Relaxed structures: P-43m Cu3VS4(100) on I-4 Cu2ZnSnS4(001)

2 cells of Cu3VS4(100) on 2 of Cu2ZnSnS4(001), with [011] along [110]; the film is strained by +1.0% and +1.0% in the plane and −0.3% along its normal. The learned potential PET-MAD placed the film on the substrate, for up to three pairs of terminations. DFT then relaxed up to 6 Å on each side of the interface, with the rest of the substrate held and the rest of the film rigid, and the same atoms of each slab alone.

The interface (50 Cu, 80 S, 10 Sn, 10 V and 10 Zn atoms), relaxed in r2SCAN+rVV10:
160
Lattice="5.3958 5.3958 0 -5.3958 5.3958 0 0 0 67.2" pbc="T T F"
Cu 2.668 2.717 7.268
Zn 0.033 10.752 7.441
S -1.291 3.991 7.828
S 1.276 6.786 7.824
S 1.306 1.464 8.223
S -1.312 9.31 8.219
Cu -0.228 2.874 9.441
Sn -2.445 5.202 9.415
Sn 2.458 5.595 9.406
Cu 0.237 7.917 9.438
S -1.304 1.371 10.812
S 1.247 4.002 10.809
S -1.238 6.794 10.815
S 1.303 9.428 10.808
Zn -2.701 2.701 12.118
Zn 2.698 2.699 12.089
Cu 0.001 5.392 12.132
Cu 5.391 5.397 12.101
S -1.393 4.125 13.409
S 4.003 4.125 13.409
S -4.003 6.666 13.409
S 1.393 6.666 13.409
Sn 0 2.698 14.801
Cu -2.698 5.396 14.801
Cu 2.698 5.396 14.801
Sn 0 8.094 14.801
S -3.968 4.091 16.193
S 1.427 4.091 16.193
S -1.427 6.701 16.193
S 3.968 6.701 16.193
Zn 0 0 17.493
Cu -2.698 2.698 17.493
Cu 2.698 2.698 17.493
Zn 0 5.396 17.493
S 1.305 1.427 18.793
S -1.305 3.968 18.793
S 1.305 6.823 18.793
S -1.305 9.364 18.793
Cu 0 2.698 20.185
Sn -2.698 5.396 20.185
Sn 2.698 5.396 20.185
Cu 0 8.094 20.185
S -1.27 1.393 21.578
S 1.27 4.003 21.578
S -1.27 6.789 21.578
S 1.27 9.399 21.578
Cu 0 0 22.878
Zn -2.698 2.698 22.878
Zn 2.698 2.698 22.878
Cu 0 5.396 22.878
S -1.393 4.125 24.177
S 4.003 4.125 24.177
S -4.003 6.666 24.177
S 1.393 6.666 24.177
Sn 0 2.698 25.57
Cu -2.698 5.396 25.57
Cu 2.698 5.396 25.57
Sn 0 8.094 25.57
S -3.968 4.091 26.962
S 1.427 4.091 26.962
S -1.427 6.701 26.962
S 3.968 6.701 26.962
Zn 0 0 28.276
Cu -2.698 2.698 28.257
Cu 2.698 2.698 28.251
Zn 0 5.396 28.274
S 1.306 1.447 29.561
S -1.318 3.967 29.563
S 1.316 6.826 29.563
S -1.307 9.346 29.562
Cu -0.048 2.672 30.951
Sn -2.702 5.413 30.959
Sn 2.701 5.381 30.96
Cu 0.048 8.122 30.952
S 1.263 3.964 32.331
S -1.265 6.83 32.331
S -1.207 1.284 32.357
S 1.205 9.512 32.358
Zn 2.694 8.094 33.239
Cu 2.698 2.7 33.535
Cu -0.013 5.386 33.499
S 1.43 1.429 34.937
S -1.39 4.004 34.908
S 3.965 3.974 34.936
S 1.389 6.795 34.908
V -2.698 2.702 36.173
Cu 0.003 2.695 36.19
V 2.698 2.702 36.207
Cu -2.697 5.403 36.189
Cu 2.697 5.398 36.187
Cu -0.003 8.105 36.189
S -1.428 1.427 37.436
S -3.969 3.977 37.436
S 1.411 3.987 37.465
S -1.411 6.814 37.466
Cu -2.698 2.703 38.837
Cu 2.698 2.704 38.852
S 1.42 1.424 40.236
S -1.421 3.983 40.237
S 3.974 3.983 40.237
S 1.42 6.82 40.236
V -2.698 2.703 41.501
Cu 0 2.701 41.502
V 2.698 2.703 41.501
Cu -2.703 5.4 41.505
Cu 2.692 5.4 41.505
Cu 0 8.096 41.502
S -1.422 1.424 42.769
S 1.416 3.978 42.768
S -1.422 6.82 42.769
S 1.416 9.374 42.768
Cu -2.699 2.703 44.165
Cu 2.697 2.703 44.165
S 1.42 1.424 45.564
S -1.421 3.983 45.565
S 3.974 3.983 45.565
S 1.42 6.82 45.564
V -2.698 2.703 46.829
Cu 0 2.701 46.829
V 2.698 2.703 46.829
Cu -2.703 5.4 46.832
Cu 2.692 5.4 46.832
Cu 0 8.096 46.829
S -1.422 1.424 48.096
S 1.416 3.978 48.095
S -1.422 6.82 48.096
S 1.416 9.374 48.095
Cu -2.699 2.703 49.492
Cu 2.697 2.703 49.492
S 1.42 1.424 50.891
S -1.421 3.983 50.892
S 3.974 3.983 50.892
S 1.42 6.82 50.891
V -2.698 2.703 52.156
Cu 0 2.701 52.156
V 2.698 2.703 52.156
Cu -2.703 5.4 52.16
Cu 2.692 5.4 52.16
Cu 0 8.096 52.156
S -1.422 1.424 53.423
S 1.416 3.978 53.423
S -1.422 6.82 53.423
S 1.416 9.374 53.423
Cu -2.699 2.705 54.802
Cu 2.701 2.707 54.84
S 1.426 1.428 56.248
S -1.422 3.981 56.2
S 3.976 3.981 56.244
S 1.424 6.826 56.206
V -2.693 2.705 57.438
Cu 0.011 2.75 57.487
V 2.702 2.704 57.547
Cu -2.653 5.408 57.494
Cu 2.659 5.396 57.49
Cu -0.004 8.066 57.49
S -1.393 1.403 58.748
S -3.995 4.006 58.747
S 1.437 3.966 58.771
S -1.429 6.836 58.771
Cu -2.698 2.701 59.911

The strained slab of P-43m Cu3VS4(100) alone (30 Cu, 40 S and 10 V atoms), relaxed in r2SCAN+rVV10:
80
Lattice="5.3958 5.3958 0 -5.3958 5.3958 0 0 0 40.32" pbc="T T F"
Cu 2.699 2.705 7.09
S -1.428 3.975 8.233
S 1.43 6.833 8.233
S 1.399 1.406 8.253
S 3.998 4.005 8.252
V -2.697 2.706 9.456
Cu -0.007 2.745 9.512
Cu -2.658 5.396 9.512
Cu 2.659 5.412 9.512
Cu 0.01 8.062 9.512
V 2.699 2.706 9.557
S -1.42 1.429 10.755
S -3.974 3.983 10.755
S 1.42 3.986 10.793
S -1.418 6.823 10.794
Cu -2.694 2.71 12.154
Cu 2.702 2.71 12.185
S 1.424 1.431 13.566
S -1.417 3.99 13.568
S 3.978 3.99 13.568
S 1.424 6.827 13.566
V -2.694 2.71 14.832
Cu 0.004 2.708 14.832
V 2.702 2.71 14.832
Cu -2.699 5.407 14.835
Cu 2.696 5.407 14.835
Cu 0.004 8.103 14.832
S -1.418 1.431 16.099
S -3.975 3.985 16.098
S 1.42 3.985 16.098
S -1.418 6.827 16.099
Cu -2.695 2.71 17.495
Cu 2.701 2.71 17.495
S 1.424 1.431 18.894
S -1.417 3.99 18.895
S 3.978 3.99 18.895
S 1.424 6.827 18.894
V -2.694 2.71 20.159
Cu 0.004 2.708 20.159
V 2.702 2.71 20.159
Cu -2.699 5.407 20.162
Cu 2.696 5.407 20.162
Cu 0.004 8.103 20.159
S -1.418 1.431 21.427
S -3.975 3.985 21.426
S 1.42 3.985 21.426
S -1.418 6.827 21.427
Cu -2.695 2.71 22.822
Cu 2.701 2.71 22.822
S 1.424 1.431 24.221
S -1.417 3.99 24.222
S 3.978 3.99 24.222
S 1.424 6.827 24.221
V -2.694 2.71 25.486
Cu 0.004 2.708 25.487
V 2.702 2.71 25.486
Cu -2.699 5.407 25.49
Cu 2.696 5.407 25.49
Cu 0.004 8.103 25.487
S -1.418 1.431 26.754
S -3.975 3.985 26.753
S 1.42 3.985 26.753
S -1.418 6.827 26.754
Cu -2.695 2.712 28.132
Cu 2.705 2.714 28.17
S -1.418 3.988 29.531
S 1.428 6.833 29.536
S 1.43 1.435 29.578
S 3.98 3.988 29.575
V -2.689 2.712 30.769
Cu 0.015 2.757 30.817
Cu -2.649 5.415 30.824
Cu 2.663 5.403 30.82
Cu 0 8.073 30.82
V 2.706 2.711 30.877
S -1.389 1.41 32.078
S -3.992 4.013 32.078
S 1.441 3.973 32.101
S -1.425 6.843 32.101
Cu -2.694 2.708 33.241

The interface (50 Cu, 80 S, 10 Sn, 10 V and 10 Zn atoms), relaxed in r2SCAN+rVV10:
160
Lattice="5.3958 5.3958 0 -5.3958 5.3958 0 0 0 67.2" pbc="T T F"
Sn -2.011 4.812 7.101
Cu -0.123 2.827 8.02
S 1.45 4.235 8.219
S 3.944 6.588 8.22
S -4.053 4.078 8.321
S -1.204 6.821 8.302
Zn 2.673 2.724 9.391
Cu 0.039 0.102 9.492
Zn 2.616 7.963 9.476
Cu -0.026 5.345 9.553
S 4.023 4.155 10.836
S -1.45 4.073 10.907
S 1.371 6.588 10.926
S -3.949 6.685 10.891
Sn 0.007 2.693 12.233
Sn -0.009 8.102 12.217
Cu -2.689 5.389 12.275
Cu 2.738 5.356 12.269
S -3.968 4.091 13.667
S 1.427 4.091 13.667
S -1.427 6.701 13.667
S 3.968 6.701 13.667
Zn 0 0 14.967
Cu -2.698 2.698 14.967
Cu 2.698 2.698 14.967
Zn 0 5.396 14.967
S 1.305 1.427 16.267
S -1.305 3.968 16.267
S 1.305 6.823 16.267
S -1.305 9.364 16.267
Cu 0 2.698 17.659
Sn -2.698 5.396 17.659
Sn 2.698 5.396 17.659
Cu 0 8.094 17.659
S -1.27 1.393 19.052
S 1.27 4.003 19.052
S -1.27 6.789 19.052
S 1.27 9.399 19.052
Cu 0 0 20.351
Zn -2.698 2.698 20.351
Zn 2.698 2.698 20.351
Cu 0 5.396 20.351
S -1.393 4.125 21.651
S 4.003 4.125 21.651
S -4.003 6.666 21.651
S 1.393 6.666 21.651
Sn 0 2.698 23.044
Cu -2.698 5.396 23.044
Cu 2.698 5.396 23.044
Sn 0 8.094 23.044
S -3.968 4.091 24.436
S 1.427 4.091 24.436
S -1.427 6.701 24.436
S 3.968 6.701 24.436
Zn 0 0 25.736
Cu -2.698 2.698 25.736
Cu 2.698 2.698 25.736
Zn 0 5.396 25.736
S 1.305 1.427 27.036
S -1.305 3.968 27.036
S 1.305 6.823 27.036
S -1.305 9.364 27.036
Cu -0.001 2.698 28.424
Sn -2.698 5.396 28.45
Sn 2.698 5.396 28.447
Cu 0.001 8.095 28.403
S -1.28 1.42 29.816
S 1.276 3.98 29.816
S -1.234 6.798 29.809
S 1.231 9.393 29.811
Cu 5.267 5.28 31.127
Cu 0.125 5.515 31.127
Zn 2.511 7.944 31.147
Zn -2.515 8.246 31.145
S -1.473 4.218 32.258
S -3.933 6.582 32.257
S 3.989 4.151 32.573
S 1.397 6.648 32.574
Sn 0.002 2.709 33.357
Cu -0.004 8.098 33.513
Cu -2.701 5.403 33.739
S -1.295 6.814 35.033
S 1.285 9.391 35.032
S -1.278 1.431 35.133
S 1.273 3.987 35.137
V -0.005 8.104 36.313
Cu -2.708 2.764 36.363
Cu -5.34 5.401 36.364
Cu -0.065 5.411 36.367
Cu -2.697 8.046 36.366
V -0.004 2.708 36.491
S 1.268 6.831 37.594
S -1.278 9.378 37.593
S 1.294 1.41 37.686
S -1.305 4.005 37.685
Cu -0.005 8.105 39.015
Cu -0.005 2.709 39.077
S -1.283 1.43 40.436
S 1.271 3.989 40.437
S -1.283 6.826 40.436
S 1.271 9.385 40.437
Cu -2.703 2.706 41.702
V -0.006 2.709 41.701
Cu 2.692 2.706 41.702
Cu -0.011 5.406 41.705
Cu 5.385 5.406 41.705
V -0.006 8.104 41.701
S 1.27 1.429 42.969
S -1.287 3.983 42.968
S 1.27 6.825 42.969
S -1.287 9.379 42.968
Cu -0.006 2.709 44.365
Cu -0.006 8.104 44.365
S -1.283 1.43 45.764
S 1.271 3.989 45.765
S -1.283 6.826 45.764
S 1.271 9.385 45.765
Cu -2.703 2.706 47.029
V -0.006 2.709 47.029
Cu 2.692 2.706 47.029
Cu -0.011 5.406 47.032
Cu 5.385 5.406 47.032
V -0.006 8.104 47.029
S 1.27 1.429 48.296
S -1.287 3.983 48.295
S 1.27 6.825 48.296
S -1.287 9.379 48.295
Cu -0.006 2.709 49.692
Cu -0.006 8.104 49.692
S -1.283 1.43 51.091
S 1.271 3.989 51.092
S -1.283 6.826 51.091
S 1.271 9.385 51.092
Cu -2.703 2.706 52.356
V -0.006 2.709 52.356
Cu 2.692 2.706 52.356
Cu -0.011 5.406 52.36
Cu 5.385 5.406 52.36
V -0.006 8.104 52.356
S 1.27 1.429 53.623
S -1.287 3.983 53.623
S 1.27 6.825 53.623
S -1.287 9.379 53.623
Cu -0.007 2.711 55.002
Cu -0.003 8.108 55.04
S -1.279 1.436 56.406
S 1.271 3.986 56.4
S -1.278 6.829 56.448
S 1.272 9.383 56.444
V -0.001 2.71 57.638
Cu 2.704 2.755 57.687
Cu 0.039 5.414 57.694
Cu 5.352 5.402 57.69
V -0.001 8.105 57.746
Cu 2.689 8.071 57.69
S 1.299 1.409 58.948
S -1.303 4.012 58.947
S 1.263 6.841 58.971
S -1.266 9.367 58.971
Cu -0.006 2.707 60.111
